Relaxed structures from a DFT study of these cases:
- an O vacancy with added 2 H near the interface of amorphous Al2O3 on amorphous InGa3Zn2O8
- an O vacancy near the interface of amorphous Al2O3 on amorphous InGa3Zn2O8

They can include metastable forms and reference structures, such as a clean host or a free molecule. Learned potentials proposed many of the starting structures, and made any amorphous part.

A periodic cell (Al52Ga30H2In10O157Zn20, charge +1, net moment 1 μB), relaxed in r2SCAN:
271
Lattice="11 0 0 0 11 0 0 0 25.3497" pbc="T T T"
Ga 8.361 3.912 0.228
O 7.861 9.393 0.22
O 0.282 9.915 0.276
In 2.507 3.908 0.436
Zn 7.562 0.35 0.711
Zn 3.605 0.685 0.677
O 5.591 7.195 0.705
Ga 9.58 9.104 0.923
Ga 5.533 5.24 0.964
Ga 3.433 7.345 0.998
O 5.777 3.205 1.204
O 3.675 5.473 1.163
O 8.941 5.472 1.157
O 1.511 7.735 1.198
In 10.976 6.197 1.25
O 8.971 2.832 1.617
O 2.985 2.294 1.673
Zn 10.914 2.875 1.695
O 3.286 10.108 1.718
O 0.357 0.994 1.762
Zn 1.434 9.718 1.899
O 8.974 10.57 2.126
O 6.255 0.366 2.168
O 0.781 4.467 2.32
O 9.852 7.809 2.322
Ga 6.02 2.108 2.618
O 5.996 5.516 2.8
Zn 8.29 6.419 2.758
O 3.922 7.824 2.775
O 7.239 8.009 3.084
Ga 10.277 0.388 3.155
Zn 8.67 3.701 3.27
Ga 5.61 7.291 3.336
Ga 3.839 9.866 3.44
In 7.264 10.023 3.448
Ga 2.805 2.011 3.452
O 0.364 9.841 3.597
O 4.628 2.548 3.864
O 7.263 2.472 3.936
Zn 4.747 4.584 3.891
O 0.918 6.718 3.872
Ga 10.694 8.085 3.953
O 2.851 0.344 4.126
Ga 1.249 4.811 4.075
O 10.001 1.861 4.283
O 8.703 5.262 4.306
Zn 2.768 7.139 4.291
O 5.403 9.773 4.394
O 1.744 2.949 4.58
O 3.087 5.222 4.675
O 8.629 10.692 4.907
O 2.929 8.907 5.026
Zn 1.59 10.347 5.125
Ga 8.296 1.538 5.196
O 5.158 7.224 5.163
Ga 5.461 2.464 5.564
O 5.869 4.274 5.618
O 10.03 8.019 5.639
O 0.503 4.699 5.822
Zn 10.687 2.908 5.862
Ga 4.591 8.846 5.963
O 6.636 1.167 6.111
In 7.778 5 6.2
Zn 4.766 5.865 6.402
O 8.735 2.89 6.484
In 2.425 3.855 6.524
Zn 10.722 6.327 6.561
O 4.03 2.429 6.748
In 9.087 9.579 6.661
O 0.553 10.3 6.694
O 4.502 10.438 6.985
O 7.064 9.171 7.211
Ga 6.278 10.816 7.349
O 0.941 2.469 7.447
O 9.149 5.794 7.475
O 1.272 7.047 7.508
Zn 1.504 0.602 7.744
O 3.614 5.088 7.747
O 6.279 6.016 7.653
O 4.179 8.033 7.775
Ga 0.826 8.753 7.769
O 8.865 0.274 8
In 8.013 2.188 8.445
Ga 4.423 1.905 8.462
O 10.079 8.921 8.509
O 6.104 1.139 8.699
Zn 2.851 6.701 8.697
Ga 3.83 9.772 8.665
In 6.144 7.823 8.768
O 3.12 0.725 8.9
Ga 5.408 4.824 8.92
O 2.007 9.501 8.915
O 7.098 3.982 9.029
Ga 0.356 2.721 9.222
Zn 8.773 5.066 9.187
O 9.621 3.192 9.51
O 5.431 9.672 9.647
O 0.238 0.855 9.687
O 4.481 3.289 9.665
Ga 9.614 10.844 9.687
O 1.606 3.936 9.856
Ga 9.462 7.9 9.915
O 4.816 6.273 9.976
O 7.723 7.392 10.024
Zn 1.869 0.02 10.357
O 9.955 6.197 10.396
Zn 6.316 0.181 10.547
O 8.232 0.873 10.516
O 2.034 6.902 10.604
Ga 3.091 3.347 10.858
O 9.819 9.441 10.995
In 0.688 5.397 11.148
O 2.938 9.795 11.332
H 7.037 3.229 11.395
O 2.449 1.75 11.538
In 9.087 2.483 11.636
Zn 7.914 6.249 11.676
Ga 4.476 6.273 11.786
Ga 2.18 8.256 11.867
O 10.889 3.546 11.959
O 5.336 0.96 12.056
O 3.615 4.59 12.137
O 8.146 4.403 12.22
Zn 3.674 0.149 12.479
O 6.131 6.72 12.452
O 10.342 1.078 12.83
Ga 1.114 1.542 12.833
Ga 9.845 9.089 12.829
O 3.523 7.455 12.918
O 8.593 7.712 12.978
O 0.629 8.318 12.992
O 0.62 5.621 13.313
Ga 6.245 1.721 13.423
O 2.019 0.085 13.542
Ga 6.817 8.087 13.491
O 8.079 2.024 13.64
O 6.751 9.891 13.623
Al 10.996 4.034 13.658
O 6.014 3.479 13.921
Zn 4.193 4.045 13.898
Al 7.793 4.022 13.931
O 1.26 2.877 14.077
Al 0.637 7.069 14.264
O 9.752 10.026 14.417
Ga 9.509 0.948 14.581
O 9.523 3.994 14.615
Al 3.756 7.513 14.721
H 5.692 0.977 14.804
O 7.466 5.547 14.899
O 4.204 5.735 15.008
O 5.798 7.648 15.077
O 3.416 9.286 15.082
O 2.071 6.872 15.243
Al 2.07 10.492 15.171
Al 6.708 10.638 15.163
O 10.322 7.274 15.391
O 3.163 3.55 15.585
Al 5.861 5.911 15.694
Al 1.452 2.527 15.845
Al 2.372 5.211 15.775
Al 8.716 6.544 15.842
O 8.114 0.38 15.902
O 10.574 1.917 15.93
Al 10.014 9.022 15.932
O 0.734 9.671 16.042
O 2.341 0.994 16.055
O 8.302 8.345 16.057
O 0.792 4.335 16.161
Al 9.867 3.6 16.405
O 5.807 9.851 16.432
Al 4.152 9.358 16.709
O 5.697 4.434 16.801
Al 6.669 8.301 16.773
O 8.085 2.908 16.914
O 9.066 5.191 16.972
Al 4.136 3.731 17.061
O 4.216 7.649 17.061
O 6.916 6.517 17.161
Al 7.382 4.463 17.403
Al 7.983 1.238 17.462
O 2.893 5.171 17.558
O 2.994 10.212 17.609
O 4.296 2.214 17.825
O 1.619 2.56 17.797
Al 1.241 9.616 17.777
Al 2.756 1.038 17.932
O 10.334 9.123 18.129
O 10.369 3.463 18.24
Al 3.035 6.97 18.162
O 1.556 7.926 18.179
O 6.545 0.656 18.315
Al 1.194 4.304 18.271
O 9.411 0.815 18.456
Al 10.977 1.79 18.542
O 0.249 5.754 18.549
O 6.973 8.636 18.485
O 1 0.219 18.57
Al 10.891 7.454 18.946
Al 9.565 5.093 18.964
Al 7.387 6.926 18.961
O 7.628 4.83 19.109
O 9.13 6.911 19.082
Al 5.213 1.601 19.261
Al 9.544 10.254 19.346
Al 6.462 10.132 19.435
O 3.495 0.894 19.669
O 4.826 9.364 19.668
O 3.575 6.776 19.788
O 1.967 4.258 20.022
O 6.079 2.955 20.14
O 6.074 6.485 20.073
O 0.555 1.901 20.245
O 8.06 10.136 20.25
Al 1.08 0.156 20.475
Al 6.262 4.742 20.538
O 5.831 0.51 20.645
O 2.173 9.724 20.56
O 9.898 4.74 20.678
O 0.312 7.499 20.664
Al 5.024 7.852 20.668
Al 3.843 10.437 20.697
Al 3.021 5.487 20.828
O 10.534 10.339 20.771
Al 1.39 3.05 21.227
O 4.464 4.612 21.374
Al 6.683 1.859 21.499
Al 1.821 8.159 21.548
Al 0.146 5.847 21.554
O 6.367 8.614 21.617
O 1.905 6.256 21.943
O 3.687 8.241 21.882
Al 7.717 9.609 21.915
O 8.359 2.379 21.979
O 7.291 4.918 22.037
O 2.778 2.47 22.23
Al 8.976 4.247 22.155
O 1.122 0.405 22.264
O 0.508 3.996 22.395
O 4.006 10.945 22.48
Al 10.725 10.197 22.598
Al 4.217 3.417 22.665
O 9.201 9.076 22.729
O 5.716 2.495 22.849
O 9.872 6.058 22.773
O 7.207 0.131 22.869
Al 2.58 0.851 23.046
O 0.91 8.838 23.038
O 5.083 6.412 23.381
Al 8.546 1.395 23.474
Al 6.656 5.79 23.455
Al 4.289 7.929 23.491
Al 5.47 10.826 23.528
Al 9.324 7.492 23.562
O 10.047 0.504 23.872
O 9.331 3.788 23.947
Al 0.097 3.986 24.078
O 7.655 7.133 24.054
O 5.457 9.163 24.146
O 4.094 3.509 24.423
O 2.955 8.022 24.636
O 2.161 0.579 24.697
Al 5.757 2.625 24.77
O 6.688 4.597 24.828
Al 1.13 8.401 24.789
O 5.172 0.893 24.896
O 7.59 1.948 24.873
O 0.971 5.191 25
O 10.342 7.719 24.998
O 0.564 2.616 25.092
Al 6.648 8.218 25.076
Al 0.454 0.771 25.238

A periodic cell (Al52Ga30H2In10O157Zn20), relaxed in r2SCAN:
271
Lattice="11 0 0 0 11 0 0 0 25.3497" pbc="T T T"
Ga 8.364 3.914 0.234
O 7.86 9.392 0.226
O 0.284 9.919 0.276
In 2.504 3.905 0.446
Zn 7.573 0.356 0.712
Zn 3.612 0.678 0.679
O 5.595 7.194 0.723
Ga 9.581 9.103 0.927
Ga 5.53 5.236 0.972
Ga 3.43 7.344 1.002
O 5.771 3.201 1.207
O 3.672 5.473 1.164
O 8.952 5.469 1.163
O 1.509 7.739 1.205
In 10.985 6.196 1.265
O 8.972 2.826 1.616
O 2.987 2.285 1.674
Zn 10.913 2.867 1.702
O 3.29 10.094 1.708
O 0.356 0.988 1.773
Zn 1.432 9.735 1.904
O 8.979 10.573 2.117
O 6.253 0.36 2.159
O 0.794 4.453 2.318
O 9.853 7.81 2.325
Ga 6.023 2.102 2.619
O 5.994 5.504 2.805
Zn 8.296 6.402 2.772
O 3.922 7.812 2.778
O 7.246 7.995 3.081
Ga 10.269 0.382 3.174
Zn 8.686 3.673 3.287
Ga 5.613 7.282 3.337
Ga 3.841 9.841 3.433
In 7.265 10.013 3.435
Ga 2.812 2 3.453
O 0.369 9.838 3.603
O 4.631 2.533 3.865
O 7.27 2.452 3.929
Zn 4.755 4.573 3.911
O 0.916 6.7 3.853
Ga 10.704 8.078 3.952
O 2.862 0.326 4.114
Ga 1.254 4.788 4.079
O 9.995 1.869 4.289
O 8.697 5.241 4.312
Zn 2.764 7.12 4.292
O 5.408 9.734 4.377
O 1.753 2.933 4.582
O 3.085 5.21 4.673
O 8.651 10.681 4.872
O 2.934 8.888 5.019
Zn 1.61 10.342 5.132
Ga 8.286 1.518 5.207
O 5.163 7.193 5.162
Ga 5.448 2.433 5.574
O 5.861 4.243 5.626
O 10.028 7.999 5.629
O 0.496 4.684 5.816
Zn 10.658 2.905 5.897
Ga 4.597 8.814 5.961
O 6.616 1.114 6.075
In 7.767 4.969 6.212
Zn 4.757 5.849 6.42
O 8.708 2.872 6.491
In 2.412 3.831 6.542
Zn 10.715 6.31 6.569
In 9.088 9.562 6.639
O 0.57 10.281 6.691
O 4.019 2.404 6.755
O 4.5 10.407 6.971
O 7.07 9.143 7.195
Ga 6.275 10.784 7.351
O 0.925 2.462 7.451
O 9.145 5.767 7.468
O 1.275 7.036 7.486
O 6.278 5.987 7.655
Zn 1.48 0.589 7.77
O 3.603 5.067 7.75
O 4.185 7.997 7.763
Ga 0.834 8.739 7.771
O 8.903 0.271 7.922
Ga 4.424 1.881 8.472
In 8.024 2.149 8.478
O 10.078 8.919 8.501
O 6.106 1.118 8.682
Zn 2.846 6.68 8.696
Ga 3.831 9.743 8.655
In 6.157 7.79 8.777
O 3.127 0.692 8.892
Ga 5.431 4.795 8.944
O 2.016 9.463 8.928
O 7.113 3.957 9.032
Ga 0.353 2.701 9.246
Zn 8.77 5.062 9.201
O 9.619 3.177 9.517
O 0.271 0.818 9.635
O 5.448 9.643 9.606
Ga 9.647 10.799 9.626
O 4.486 3.266 9.671
O 1.626 3.917 9.827
Ga 9.487 7.879 9.922
O 4.844 6.248 9.985
O 7.755 7.334 10.013
O 10.031 6.181 10.312
Zn 1.902 0.023 10.382
O 8.272 0.798 10.435
Zn 6.313 0.153 10.556
O 2.068 6.867 10.596
Ga 3.094 3.328 10.867
O 9.862 9.418 10.975
In 0.709 5.36 11.126
O 2.93 9.773 11.353
O 2.409 1.749 11.531
H 6.956 2.466 11.551
In 8.989 2.506 11.639
Zn 7.92 6.234 11.712
Ga 4.487 6.262 11.799
O 10.923 3.474 11.932
Ga 2.182 8.228 11.855
O 5.241 0.812 12.036
O 3.615 4.579 12.139
O 8.332 4.484 12.303
O 6.137 6.754 12.446
Zn 3.616 0.095 12.58
O 10.281 1.077 12.808
Ga 1.041 1.595 12.802
Ga 9.853 9.114 12.812
O 3.519 7.437 12.926
Ga 6.335 1.924 13.019
O 8.606 7.736 12.97
O 0.635 8.313 12.975
O 0.618 5.61 13.27
O 1.923 0.113 13.541
Ga 6.829 8.123 13.484
Al 10.95 4.041 13.616
O 6.793 9.914 13.608
O 8.124 2.122 13.769
O 6.04 3.57 13.837
Zn 4.216 4.05 13.915
Al 7.837 4.057 13.952
O 1.21 2.896 14.096
Al 0.646 7.053 14.224
O 9.773 10.044 14.403
Ga 9.475 0.977 14.589
H 5.721 1.114 14.601
O 9.565 4.089 14.684
Al 3.75 7.526 14.735
O 7.473 5.569 14.934
O 4.209 5.75 15.029
O 3.379 9.319 15.046
O 5.805 7.675 15.068
Al 6.619 10.805 15.07
O 2.064 6.868 15.226
Al 2.018 10.514 15.161
O 10.348 7.27 15.36
O 3.158 3.559 15.584
Al 5.866 5.943 15.71
Al 2.381 5.221 15.783
Al 8.76 6.533 15.818
O 8.088 0.376 15.897
Al 1.433 2.539 15.854
Al 10.019 9.02 15.877
O 10.565 1.934 15.963
O 2.321 1.001 16.06
O 8.344 8.317 16.067
O 0.716 9.678 16.067
O 0.815 4.355 16.234
Al 9.866 3.618 16.434
O 5.793 9.908 16.361
Al 6.69 8.369 16.712
Al 4.144 9.408 16.66
O 5.703 4.441 16.8
O 8.094 2.927 16.935
O 9.059 5.223 17.012
O 4.168 7.692 17.009
Al 4.14 3.745 17.055
O 6.862 6.564 17.183
Al 7.983 1.244 17.443
Al 7.379 4.479 17.41
O 2.912 5.193 17.564
O 2.997 10.224 17.617
O 4.285 2.232 17.83
O 1.613 2.564 17.815
Al 1.233 9.622 17.797
Al 2.747 1.049 17.934
Al 3.041 6.996 18.151
O 1.554 7.932 18.196
O 10.352 9.134 18.194
O 6.539 0.688 18.314
O 10.364 3.48 18.264
Al 1.179 4.324 18.252
O 6.969 8.706 18.44
O 9.4 0.822 18.468
Al 10.972 1.802 18.545
O 1 0.23 18.587
O 0.236 5.774 18.583
Al 7.37 6.992 18.928
Al 9.546 5.119 18.979
Al 10.879 7.476 18.968
O 7.617 4.837 19.119
O 9.108 6.937 19.109
Al 5.208 1.629 19.261
Al 6.464 10.176 19.416
Al 9.536 10.265 19.365
O 3.499 0.907 19.676
O 4.848 9.387 19.703
O 3.587 6.8 19.779
O 1.969 4.273 20.017
O 6.061 2.99 20.142
O 6.091 6.53 20.075
O 0.548 1.914 20.257
O 8.044 10.122 20.264
Al 1.069 0.172 20.486
Al 6.276 4.78 20.524
O 5.847 0.546 20.649
O 2.167 9.736 20.572
O 9.888 4.753 20.692
O 0.299 7.52 20.688
Al 5.029 7.872 20.688
Al 3.835 10.453 20.7
Al 3.022 5.507 20.811
O 10.517 10.369 20.797
Al 1.394 3.069 21.221
O 4.465 4.647 21.378
Al 6.674 1.906 21.491
Al 0.143 5.858 21.556
Al 1.816 8.169 21.557
O 6.351 8.606 21.689
O 1.905 6.266 21.935
O 3.68 8.243 21.894
Al 7.709 9.605 21.93
O 8.352 2.389 21.987
O 7.288 4.933 22.043
O 2.784 2.486 22.229
Al 8.972 4.261 22.165
O 1.126 0.414 22.277
O 0.515 4.007 22.4
O 4.01 10.954 22.482
Al 10.723 10.206 22.61
Al 4.216 3.446 22.665
O 9.2 9.079 22.741
O 9.877 6.064 22.787
O 7.208 0.119 22.894
O 5.716 2.523 22.852
Al 2.587 0.868 23.05
O 0.91 8.848 23.049
O 5.079 6.413 23.414
Al 8.534 1.387 23.473
Al 6.654 5.796 23.466
Al 4.288 7.934 23.5
Al 5.471 10.821 23.532
Al 9.323 7.497 23.573
O 10.042 0.51 23.88
O 9.332 3.8 23.953
Al 0.098 3.993 24.08
O 7.655 7.133 24.07
O 5.44 9.17 24.18
O 4.089 3.52 24.426
O 2.95 8.018 24.641
O 2.163 0.59 24.701
Al 5.754 2.632 24.769
O 6.689 4.599 24.837
Al 1.129 8.404 24.797
O 5.167 0.902 24.887
O 7.588 1.954 24.874
O 0.973 5.195 25.007
O 10.343 7.722 25.006
O 0.56 2.62 25.097
Al 6.643 8.219 25.089
Al 0.455 0.775 25.243

A periodic cell (Al52Ga30H2In10O157Zn20, charge +2), relaxed in r2SCAN:
271
Lattice="11 0 0 0 11 0 0 0 25.3497" pbc="T T T"
Ga 8.373 3.905 0.235
O 7.868 9.393 0.223
O 0.285 9.914 0.295
In 2.528 3.903 0.443
Zn 7.549 0.345 0.716
Zn 3.619 0.667 0.678
O 5.608 7.194 0.714
Ga 9.584 9.107 0.925
Ga 5.548 5.238 0.969
Ga 3.448 7.34 1.004
O 5.791 3.203 1.212
O 3.69 5.468 1.176
O 8.955 5.465 1.162
In 10.986 6.199 1.244
O 1.523 7.732 1.207
O 8.981 2.824 1.626
O 2.987 2.277 1.67
Zn 10.922 2.875 1.694
O 3.28 10.097 1.727
O 0.363 0.994 1.789
Zn 1.428 9.704 1.919
O 8.966 10.569 2.137
O 6.246 0.364 2.182
O 0.784 4.468 2.316
O 9.849 7.808 2.318
Ga 6.009 2.107 2.627
Zn 8.29 6.412 2.744
O 5.996 5.504 2.815
O 3.929 7.807 2.788
O 7.247 7.99 3.119
Ga 10.263 0.393 3.164
Zn 8.665 3.691 3.271
Ga 2.781 1.995 3.445
Ga 5.614 7.276 3.363
Ga 3.834 9.857 3.445
In 7.254 10.009 3.442
O 0.341 9.833 3.609
O 4.602 2.55 3.857
Zn 4.715 4.586 3.883
O 0.884 6.708 3.887
O 7.243 2.486 3.951
Ga 10.663 8.08 3.963
O 2.846 0.334 4.142
Ga 1.218 4.801 4.074
O 9.96 1.852 4.314
O 8.706 5.255 4.309
Zn 2.738 7.126 4.264
O 5.394 9.737 4.396
O 1.715 2.936 4.572
O 3.057 5.214 4.684
O 8.589 10.687 4.925
O 2.91 8.882 5.023
Zn 1.576 10.325 5.118
Ga 8.249 1.53 5.213
O 5.173 7.186 5.195
Ga 5.414 2.456 5.555
O 5.827 4.264 5.634
O 10.002 8.007 5.658
O 0.455 4.679 5.818
Zn 10.638 2.898 5.864
Ga 4.574 8.809 5.951
O 6.579 1.148 6.092
In 7.744 4.987 6.164
Zn 4.723 5.84 6.438
O 8.665 2.886 6.53
In 2.386 3.848 6.505
Zn 10.657 6.293 6.554
O 3.975 2.409 6.732
In 9.03 9.567 6.66
O 0.504 10.29 6.678
O 4.457 10.404 6.972
O 7.009 9.144 7.198
Ga 6.232 10.799 7.322
O 0.891 2.454 7.444
O 9.085 5.764 7.5
O 1.186 7.011 7.531
Zn 1.487 0.595 7.674
O 6.246 5.921 7.717
Ga 0.761 8.729 7.735
O 3.547 5.063 7.767
O 4.132 7.976 7.759
O 8.774 0.265 8.013
Ga 4.353 1.871 8.439
In 7.948 2.203 8.495
O 10.029 8.931 8.529
Ga 3.771 9.723 8.63
O 6.049 1.132 8.676
Zn 2.756 6.662 8.713
In 6.085 7.791 8.742
O 3.051 0.69 8.867
O 1.956 9.455 8.877
Ga 5.341 4.787 8.979
Ga 0.289 2.694 9.2
Zn 8.689 5.042 9.199
O 7.026 3.952 9.326
O 9.572 3.184 9.568
O 5.361 9.633 9.615
O 0.154 0.852 9.723
O 4.394 3.241 9.658
Ga 9.552 10.827 9.673
O 1.482 3.921 9.909
Ga 9.402 7.926 9.937
O 4.72 6.242 10.006
O 7.642 7.513 10.052
Zn 1.78 10.959 10.295
Zn 6.261 0.133 10.467
O 8.173 0.886 10.529
O 9.766 6.195 10.526
O 1.854 6.865 10.612
Ga 2.99 3.315 10.833
O 9.783 9.462 11.028
In 0.541 5.359 11.224
O 2.83 9.742 11.291
O 2.4 1.688 11.497
In 9.133 2.36 11.693
H 7.095 4.073 11.69
Zn 7.932 6.361 11.685
Ga 4.409 6.208 11.811
Ga 2.066 8.219 11.855
O 5.367 0.766 12.049
O 10.764 3.576 12.118
O 3.573 4.506 12.132
O 7.928 4.275 12.151
Zn 3.631 0.096 12.386
O 6.099 6.658 12.464
Ga 1.104 1.46 12.825
O 10.32 0.994 12.901
O 3.469 7.454 12.861
Ga 9.815 9.15 12.881
O 8.508 7.807 12.987
O 0.551 8.337 13.054
O 0.533 5.658 13.373
O 2.019 0.016 13.518
Ga 6.735 8.069 13.504
Ga 6.305 0.875 13.611
O 7.901 1.932 13.599
O 6.832 9.955 13.807
Zn 4.046 3.762 13.852
Al 0.064 4.033 13.865
O 1.35 2.795 14.015
Al 7.739 3.887 13.992
O 5.948 3.966 14.075
Al 0.55 7.097 14.351
O 9.64 10.031 14.53
O 9.455 3.767 14.582
Ga 9.507 1.006 14.661
Al 3.695 7.483 14.654
H 5.392 1.166 14.833
O 7.633 5.587 14.848
O 4.016 5.692 14.87
O 5.728 7.459 15.014
Al 5.821 5.51 15.069
O 3.44 9.254 15.079
Al 2.111 10.49 15.157
O 2.017 6.941 15.294
O 10.239 7.341 15.499
Al 7.358 9.994 15.499
O 3.156 3.521 15.61
Al 2.363 5.229 15.706
Al 1.497 2.526 15.815
O 0.732 4.345 15.813
O 8.167 0.45 15.984
O 2.376 0.993 16.04
O 10.623 1.911 15.979
Al 8.623 6.609 15.98
O 0.782 9.69 16.034
O 8.162 8.498 16.063
Al 10.07 9.058 16.073
Al 9.848 3.594 16.414
O 5.885 9.73 16.427
O 5.694 4.57 16.713
Al 4.206 9.434 16.665
O 8.053 2.97 16.94
Al 6.291 8.024 16.936
Al 4.176 3.793 17.039
O 9.149 5.187 16.969
O 7.156 6.498 17.232
O 4.387 7.732 17.189
Al 7.372 4.591 17.385
Al 7.952 1.312 17.523
O 2.871 5.197 17.516
O 3.056 10.255 17.596
O 4.34 2.29 17.842
O 1.659 2.624 17.75
Al 1.321 9.655 17.763
Al 2.808 1.09 17.914
O 10.339 9.153 18.062
O 10.434 3.483 18.22
Al 3.096 6.986 18.16
O 1.619 7.965 18.167
O 6.534 0.645 18.328
Al 1.287 4.299 18.421
O 1.032 0.246 18.541
O 9.416 0.862 18.475
Al 0.001 1.801 18.508
O 0.333 5.752 18.529
O 6.928 8.572 18.54
Al 9.619 5.09 18.939
Al 10.972 7.451 18.94
Al 7.485 6.927 19.042
O 7.684 4.838 19.126
O 9.228 6.926 19.095
Al 5.237 1.624 19.274
Al 9.561 10.286 19.332
Al 6.463 10.107 19.442
O 3.514 0.931 19.653
O 4.82 9.372 19.685
O 3.611 6.749 19.784
O 2.033 4.247 20.085
O 6.119 6.474 20.102
O 0.603 1.925 20.208
O 6.129 2.948 20.157
O 8.079 10.144 20.229
Al 1.112 0.177 20.46
Al 6.316 4.732 20.555
O 2.212 9.756 20.569
O 5.824 0.506 20.659
O 9.959 4.75 20.661
O 0.384 7.512 20.652
Al 5.06 7.856 20.667
O 10.57 10.342 20.743
Al 3.885 10.485 20.699
Al 3.078 5.5 20.882
Al 1.411 3.027 21.27
O 4.511 4.605 21.401
Al 6.715 1.842 21.519
Al 0.181 5.863 21.559
Al 1.863 8.182 21.56
O 6.4 8.632 21.602
O 3.714 8.213 21.885
Al 7.747 9.625 21.906
O 8.397 2.375 21.982
O 7.342 4.912 22.049
O 1.93 6.255 21.97
O 1.128 0.445 22.248
Al 9.033 4.246 22.15
O 2.806 2.466 22.257
O 0.502 3.974 22.41
O 4.018 10.943 22.493
Al 10.75 10.212 22.587
Al 4.25 3.407 22.683
O 9.231 9.084 22.712
O 9.897 6.069 22.76
O 7.229 0.143 22.859
O 5.745 2.483 22.864
O 0.942 8.866 23.04
Al 2.591 0.843 23.058
O 5.117 6.41 23.395
Al 8.577 1.406 23.485
Al 6.689 5.781 23.461
Al 4.308 7.918 23.5
Al 5.489 10.824 23.531
Al 9.345 7.5 23.555
O 10.07 0.501 23.876
O 9.349 3.789 23.959
Al 0.113 3.972 24.097
O 7.681 7.134 24.054
O 5.476 9.159 24.14
O 4.119 3.502 24.438
O 2.97 8.018 24.642
O 2.166 0.554 24.704
Al 5.778 2.617 24.783
O 6.707 4.595 24.839
Al 1.147 8.41 24.794
O 5.197 0.88 24.909
O 7.609 1.944 24.882
O 0.99 5.182 25.006
O 10.363 7.722 24.991
O 0.58 2.603 25.107
Al 6.662 8.21 25.073
Al 0.465 0.762 25.255
